Relaxed structures: R-3m RbNdO2(10-14) on F-43m BP(110)

3 cells of RbNdO2(10-14) on 6 of BP(110), with [20-2-1] along [1-1-1]; the film is strained by +1.7% and +1.1% in the plane and −0.9% along its normal. The learned potential PET-MAD placed the film on the substrate, for up to three pairs of terminations. DFT then relaxed up to 6 Å on each side of the interface, with the rest of the substrate held and the rest of the film rigid, and the same atoms of each slab alone.

The interface (84 B, 21 Nd, 42 O, 84 P and 21 Rb atoms), relaxed in r2SCAN+rVV10:
252
Lattice="6.4021 4.527 0 -6.4021 9.0539 0 0 0 53.76" pbc="T T F"
P 0.001 1.087 6.614
P -3.201 5.614 6.614
P 0.001 5.614 6.614
P 3.201 5.614 6.614
P -3.201 10.141 6.614
P 0.001 10.141 6.614
B 1.602 2.029 7.085
B -1.599 6.556 7.085
B 1.602 6.556 7.085
B 4.803 6.556 7.085
B -1.6 11.083 7.085
B 1.602 11.083 7.085
B 0 0.004 8.332
B -3.201 4.531 8.332
B 0 4.531 8.332
B 3.201 4.531 8.332
B -3.201 9.058 8.332
B 0 9.058 8.332
P -1.6 3.427 8.355
P 1.601 3.427 8.355
P 4.802 3.427 8.355
P -4.801 7.954 8.355
P -1.6 7.954 8.355
P 1.601 7.954 8.355
P 0.001 1.128 9.953
B -1.6 2.262 9.966
B 1.602 2.262 9.966
P -3.2 5.655 9.953
P 0.001 5.655 9.953
P 3.202 5.655 9.953
B -4.801 6.789 9.966
B -1.599 6.789 9.966
B 1.601 6.789 9.966
P -3.2 10.182 9.953
P 0.001 10.182 9.953
B -1.599 11.316 9.966
B 0 0 11.559
P -1.601 3.395 11.559
P 1.6 3.395 11.559
P 4.802 3.395 11.559
B -3.201 4.527 11.559
B 0 4.527 11.559
B 3.201 4.527 11.559
P -4.802 7.922 11.559
P -1.601 7.922 11.559
P 1.6 7.922 11.559
B -3.201 9.054 11.559
B 0 9.054 11.559
P 0 1.132 13.159
B -1.6 2.264 13.159
B 1.6 2.264 13.159
P -3.201 5.659 13.159
P 0 5.659 13.159
P 3.201 5.659 13.159
B -4.802 6.79 13.159
B -1.6 6.79 13.159
B 1.601 6.79 13.159
P -3.201 10.186 13.159
P 0 10.186 13.159
B -1.6 11.317 13.159
B 0 0 14.76
P -1.601 3.395 14.76
P 1.6 3.395 14.76
P 4.802 3.395 14.76
B -3.201 4.527 14.76
B 0 4.527 14.76
B 3.201 4.527 14.76
P -4.802 7.922 14.76
P -1.601 7.922 14.76
P 1.6 7.922 14.76
B -3.201 9.054 14.76
B 0 9.054 14.76
P 0 1.132 16.36
B -1.6 2.264 16.36
B 1.6 2.264 16.36
P -3.201 5.659 16.36
P 0 5.659 16.36
P 3.201 5.659 16.36
B -4.802 6.79 16.36
B -1.6 6.79 16.36
B 1.601 6.79 16.36
P -3.201 10.186 16.36
P 0 10.186 16.36
B -1.6 11.317 16.36
B 0 0 17.961
P -1.601 3.395 17.961
P 1.6 3.395 17.961
P 4.802 3.395 17.961
B -3.201 4.527 17.961
B 0 4.527 17.961
B 3.201 4.527 17.961
P -4.802 7.922 17.961
P -1.601 7.922 17.961
P 1.6 7.922 17.961
B -3.201 9.054 17.961
B 0 9.054 17.961
P 0 1.132 19.561
B -1.6 2.264 19.561
B 1.6 2.264 19.561
P -3.201 5.659 19.561
P 0 5.659 19.561
P 3.201 5.659 19.561
B -4.802 6.79 19.561
B -1.6 6.79 19.561
B 1.601 6.79 19.561
P -3.201 10.186 19.561
P 0 10.186 19.561
B -1.6 11.317 19.561
B 0 0 21.162
P -1.601 3.395 21.162
P 1.6 3.395 21.162
P 4.802 3.395 21.162
B -3.201 4.527 21.162
B 0 4.527 21.162
B 3.201 4.527 21.162
P -4.802 7.922 21.162
P -1.601 7.922 21.162
P 1.6 7.922 21.162
B -3.201 9.054 21.162
B 0 9.054 21.162
P 0 1.134 22.762
B -1.601 2.264 22.763
B 1.601 2.264 22.764
P -3.201 5.661 22.764
P -0.002 5.661 22.764
P 3.201 5.659 22.764
B -4.801 6.792 22.767
B -1.602 6.793 22.767
B 1.6 6.791 22.767
P -3.201 10.186 22.767
P 0 10.187 22.766
B -1.601 11.318 22.769
P -1.603 3.389 24.372
P 1.598 3.393 24.371
B -0.002 4.52 24.357
B 3.199 4.517 24.359
P -4.801 7.917 24.379
P -1.6 7.916 24.382
P 1.599 7.919 24.378
B -3.201 9.05 24.369
B -0.001 9.047 24.362
B 3.2 9.047 24.359
P -1.598 12.443 24.384
B 0.002 13.573 24.356
P 0.003 1.157 25.968
B 1.595 2.275 25.978
P -3.201 5.678 25.978
P 0.004 5.671 25.981
P 3.19 5.667 25.978
B -1.595 6.78 25.988
B 1.598 6.784 25.981
B 4.794 6.769 25.967
P -3.205 10.218 25.985
P 0.003 10.193 25.989
B -1.597 11.308 25.995
B 1.599 11.307 25.982
B 0.016 4.258 27.239
B 3.197 8.797 27.241
B 0.005 13.34 27.237
B 3.183 4.274 27.266
B -3.194 8.824 27.259
B 0.007 8.78 27.259
P -1.604 3.32 27.671
P 1.613 7.84 27.738
P -4.797 7.865 27.698
P -1.606 7.857 27.715
P -1.598 12.408 27.713
P 1.595 3.309 27.754
Rb 1.04 0.827 30.629
Rb -3.218 6.811 30.708
O 2.009 3.765 30.819
O -2.298 9.738 30.819
Rb -1.005 3.873 30.88
O -0.11 6.724 30.919
Nd 4.255 3.035 30.986
Nd 2.152 6.118 30.963
Nd -0.031 9.072 31.013
O 4.525 5.479 31.154
O 2.369 8.55 31.156
O 0.213 11.504 31.168
O 4.417 3.166 33.28
O 2.301 6.2 33.252
O 0.139 9.201 33.275
Rb 1.427 3.32 33.525
Nd 4.666 5.599 33.496
Nd 2.53 8.629 33.506
Rb -2.877 9.341 33.522
Nd 0.394 11.651 33.499
Rb -0.711 6.343 33.561
O 0.587 0.46 33.738
O -1.551 3.478 33.744
O -3.688 6.492 33.746
O 4.764 5.636 35.921
O 2.63 8.654 35.921
O 0.496 11.672 35.921
Nd 0.69 0.557 36.148
Rb 3.888 2.827 36.148
Nd -1.444 3.575 36.148
Rb 1.754 5.845 36.148
Nd -3.578 6.593 36.148
Rb -0.38 8.863 36.148
O 0.886 3.028 36.374
O -1.248 6.046 36.374
O -3.382 9.064 36.374
O 0.835 0.595 38.544
O -1.298 3.613 38.544
O -3.433 6.631 38.544
Nd 1.029 3.061 38.771
Rb 4.228 5.331 38.771
Nd -1.105 6.079 38.771
Rb 2.094 8.349 38.771
Nd -3.239 9.097 38.771
Rb -0.04 11.367 38.771
O 3.36 2.514 38.996
O 1.226 5.532 38.996
O -0.909 8.55 38.996
O 1.175 3.098 41.166
O -0.959 6.116 41.166
O -3.093 9.134 41.166
Rb 0.299 0.289 41.394
Nd 3.503 2.546 41.394
Rb -1.835 3.308 41.394
Nd 1.369 5.564 41.394
Rb -3.969 6.325 41.394
Nd -0.765 8.582 41.394
O 3.699 5.018 41.619
O 1.565 8.036 41.619
O -0.569 11.053 41.619
O 3.641 2.665 43.861
O 1.507 5.683 43.861
O -0.627 8.701 43.861
Rb 0.712 2.865 44.063
Nd 3.849 5.079 44.119
Rb -1.422 5.883 44.063
Nd 1.715 8.097 44.119
Rb -3.556 8.9 44.063
Nd -0.419 11.115 44.119
O 6.252 4.515 44.334
O 4.117 7.533 44.334
O 1.984 10.551 44.334
O 4.048 5.218 46.488
O 1.914 8.236 46.488
O -0.22 11.254 46.488
Nd 0.076 0.15 46.667
Nd -2.058 3.168 46.667
Nd -4.192 6.186 46.667
O 0.203 2.5 46.785
O -1.931 5.518 46.785
O -4.065 8.536 46.785
Rb 3.222 2.375 46.98
Rb 1.088 5.393 46.98
Rb -1.046 8.411 46.98

The strained slab of R-3m RbNdO2(10-14) alone (21 Nd, 42 O and 21 Rb atoms), relaxed in r2SCAN+rVV10:
84
Lattice="6.4021 4.527 0 -6.4021 9.0539 0 0 0 30.24" pbc="T T F"
Rb 1.057 0.782 7.025
Rb -1.075 3.803 7.028
Rb -3.21 6.821 7.024
O 1.981 3.698 7.21
O -0.153 6.716 7.21
O -2.287 9.734 7.21
Nd 4.226 3.023 7.383
Nd 2.092 6.041 7.383
Nd -0.042 9.059 7.383
O 4.5 5.478 7.492
O 2.366 8.497 7.492
O 0.232 11.515 7.491
O 4.424 3.162 9.638
O 2.29 6.18 9.638
O 0.156 9.198 9.638
Nd 4.68 5.608 9.841
Nd 2.546 8.626 9.841
Nd 0.412 11.644 9.841
Rb 1.407 3.299 9.888
Rb -0.727 6.318 9.888
Rb -2.861 9.336 9.889
O 0.594 0.454 10.079
O -1.54 3.472 10.079
O -3.675 6.49 10.079
O 4.788 5.642 12.269
O 2.654 8.66 12.269
O 0.519 11.678 12.269
Nd 0.713 0.563 12.496
Rb 3.912 2.833 12.496
Nd -1.421 3.581 12.496
Rb 1.778 5.851 12.496
Nd -3.555 6.599 12.496
Rb -0.356 8.869 12.496
O 0.91 3.034 12.722
O -1.225 6.052 12.722
O -3.359 9.07 12.722
O -1.275 3.619 14.891
O -3.409 6.637 14.891
O -5.543 9.655 14.891
Nd 1.053 3.067 15.119
Rb 4.251 5.337 15.119
Nd -1.081 6.085 15.119
Rb 2.117 8.355 15.119
Nd -3.215 9.103 15.119
Rb -0.017 11.373 15.119
O 3.383 2.52 15.344
O 1.249 5.538 15.344
O -0.885 8.556 15.344
O 1.198 3.104 17.514
O -0.935 6.122 17.514
O -3.069 9.14 17.514
Rb 0.323 0.295 17.742
Nd 3.526 2.552 17.742
Rb -1.811 3.313 17.742
Nd 1.392 5.57 17.742
Rb -3.945 6.331 17.742
Nd -0.742 8.588 17.742
O 3.723 5.024 17.967
O 1.588 8.041 17.967
O -0.546 11.059 17.967
O 3.664 2.671 20.209
O 1.53 5.689 20.209
O -0.604 8.707 20.209
Rb 0.735 2.871 20.411
Rb -1.399 5.889 20.411
Rb -3.533 8.906 20.411
Nd 3.873 5.085 20.467
Nd 1.739 8.103 20.467
Nd -0.395 11.121 20.467
O 6.275 4.521 20.682
O 4.141 7.539 20.682
O 2.007 10.557 20.682
O 4.071 5.223 22.836
O 1.937 8.242 22.836
O -0.197 11.259 22.836
Nd 0.1 0.156 23.015
Nd -2.034 3.174 23.015
Nd -4.168 6.192 23.015
O 0.227 2.506 23.132
O -1.907 5.524 23.132
O -4.042 8.542 23.132
Rb 3.246 2.381 23.328
Rb 1.112 5.399 23.328
Rb -1.022 8.417 23.328
